Relaxed structures: FrLuSe2

The outermost plane of Fr on both faces of a (11-20) film of FrLuSe2 was replaced by Rb, Cs or Tl. The film has 16 atoms in its cell. They relaxed, at the in-plane lattice that an earlier step gave it.

A (11-20) film of FrLuSe2, about 8 Å thick (on the ordered crystal's own axes), relaxed in PBEsol:
16
Lattice="8.6918 -0.0001 0 -1.9556 6.8681 0 0 0 19.1842" pbc="T T F"
Fr -0.978 3.434 6.009
Se 2.443 1.694 6.344
Se 4.293 5.174 6.344
Lu 4.346 0 7.099
Fr 0 0 8.288
Lu 3.368 3.434 8.258
Se 5.542 1.697 8.725
Se 1.194 5.171 8.725
Se 2.172 1.737 10.459
Se 4.564 5.131 10.459
Lu 4.346 0 10.926
Fr -0.978 3.434 10.896
Lu 3.368 3.434 12.086
Se 5.271 1.74 12.84
Se 1.465 5.128 12.84
Fr 0 0 13.175

A (11-20) film of FrLuSe2, about 8 Å thick (on the ordered crystal's own axes), relaxed in r2SCAN:
16
Lattice="8.6918 -0.0001 0 -1.9556 6.8681 0 0 0 19.1842" pbc="T T F"
Fr -0.978 3.434 5.832
Se 2.457 1.694 6.257
Se 4.279 5.174 6.257
Lu 4.346 0 7.06
Lu 3.368 3.434 8.214
Fr 0 0 8.258
Se 5.537 1.707 8.695
Se 1.2 5.161 8.695
Se 2.177 1.726 10.489
Se 4.559 5.142 10.489
Fr -0.978 3.434 10.926
Lu 4.346 0 10.971
Lu 3.368 3.434 12.124
Se 5.257 1.74 12.927
Se 1.479 5.128 12.927
Fr 0 0 13.352

A (11-20) film of FrLuSe2, about 8 Å thick (on the ordered crystal's own axes), with Rb for the outermost Fr, relaxed in PBEsol:
16
Lattice="8.6918 -0.0001 0 -1.9556 6.8681 0 0 0 20.1641" pbc="T T F"
Rb -0.978 3.434 6.747
Se 2.413 1.698 6.861
Se 4.323 5.17 6.861
Lu 4.346 0 7.562
Fr 0 0 8.798
Lu 3.368 3.434 8.75
Se 5.544 1.696 9.188
Se 1.192 5.172 9.188
Se 2.169 1.738 10.976
Se 4.567 5.13 10.976
Lu 4.346 0 11.414
Fr -0.978 3.434 11.366
Lu 3.368 3.434 12.603
Se 5.301 1.736 13.304
Se 1.435 5.132 13.304
Rb 0 0 13.417

A (11-20) film of FrLuSe2, about 8 Å thick (on the ordered crystal's own axes), with Rb for the outermost Fr, relaxed in r2SCAN:
16
Lattice="8.6918 -0.0001 0 -1.9556 6.8681 0 0 0 20.1641" pbc="T T F"
Rb -0.978 3.434 6.629
Se 2.417 1.701 6.781
Se 4.319 5.167 6.781
Lu 4.346 0 7.513
Lu 3.368 3.434 8.706
Fr 0 0 8.771
Se 5.539 1.705 9.155
Se 1.197 5.163 9.155
Se 2.174 1.729 11.01
Se 4.562 5.139 11.01
Fr -0.978 3.434 11.393
Lu 4.346 0 11.458
Lu 3.368 3.434 12.651
Se 5.296 1.733 13.383
Se 1.44 5.135 13.383
Rb 0 0 13.535

A (11-20) film of FrLuSe2, about 8 Å thick (on the ordered crystal's own axes), with Cs for the outermost Fr, relaxed in PBEsol:
16
Lattice="8.6918 -0.0001 0 -1.9556 6.8681 0 0 0 20.1641" pbc="T T F"
Cs -0.978 3.434 6.569
Se 2.433 1.696 6.842
Se 4.303 5.172 6.842
Lu 4.346 0 7.581
Lu 3.368 3.434 8.749
Fr 0 0 8.784
Se 5.542 1.697 9.207
Se 1.194 5.171 9.207
Se 2.172 1.737 10.957
Se 4.564 5.131 10.957
Lu 4.346 0 11.416
Fr -0.978 3.434 11.38
Lu 3.368 3.434 12.583
Se 5.281 1.738 13.322
Se 1.455 5.13 13.322
Cs 0 0 13.595

A (11-20) film of FrLuSe2, about 8 Å thick (on the ordered crystal's own axes), with Cs for the outermost Fr, relaxed in r2SCAN:
16
Lattice="8.6918 -0.0001 0 -1.9556 6.8681 0 0 0 20.1641" pbc="T T F"
Cs -0.978 3.434 6.411
Se 2.444 1.696 6.759
Se 4.292 5.172 6.759
Lu 4.346 0 7.538
Lu 3.368 3.434 8.708
Fr 0 0 8.755
Se 5.537 1.705 9.178
Se 1.199 5.163 9.178
Se 2.177 1.729 10.986
Se 4.559 5.139 10.986
Fr -0.978 3.434 11.409
Lu 4.346 0 11.456
Lu 3.368 3.434 12.626
Se 5.27 1.738 13.405
Se 1.466 5.13 13.405
Cs 0 0 13.753

A (11-20) film of FrLuSe2, about 8 Å thick (on the ordered crystal's own axes), with Tl for the outermost Fr, relaxed in PBEsol:
16
Lattice="8.6918 -0.0001 0 -1.9556 6.8681 0 0 0 20.1641" pbc="T T F"
Se 2.397 1.713 6.898
Se 4.339 5.155 6.898
Tl -0.978 3.434 7.241
Lu 4.346 0 7.525
Fr 0 0 8.736
Lu 3.368 3.434 8.732
Se 5.564 1.72 9.151
Se 1.172 5.148 9.151
Se 2.15 1.714 11.013
Se 4.587 5.154 11.013
Lu 4.346 0 11.432
Fr -0.978 3.434 11.428
Lu 3.368 3.434 12.639
Tl 0 0 12.923
Se 5.317 1.721 13.267
Se 1.419 5.147 13.267

A (11-20) film of FrLuSe2, about 8 Å thick (on the ordered crystal's own axes), with Tl for the outermost Fr, relaxed in r2SCAN:
16
Lattice="8.6918 -0.0001 0 -1.9556 6.8681 0 0 0 20.1641" pbc="T T F"
Se 2.395 1.711 6.809
Se 4.341 5.157 6.809
Tl -0.978 3.434 7.068
Lu 4.346 0 7.472
Fr 0 0 8.742
Lu 3.368 3.434 8.668
Se 5.556 1.73 9.109
Se 1.18 5.138 9.109
Se 2.158 1.704 11.056
Se 4.578 5.164 11.056
Fr -0.978 3.434 11.422
Lu 4.346 0 11.496
Lu 3.368 3.434 12.692
Tl 0 0 13.096
Se 5.319 1.723 13.356
Se 1.417 5.145 13.356
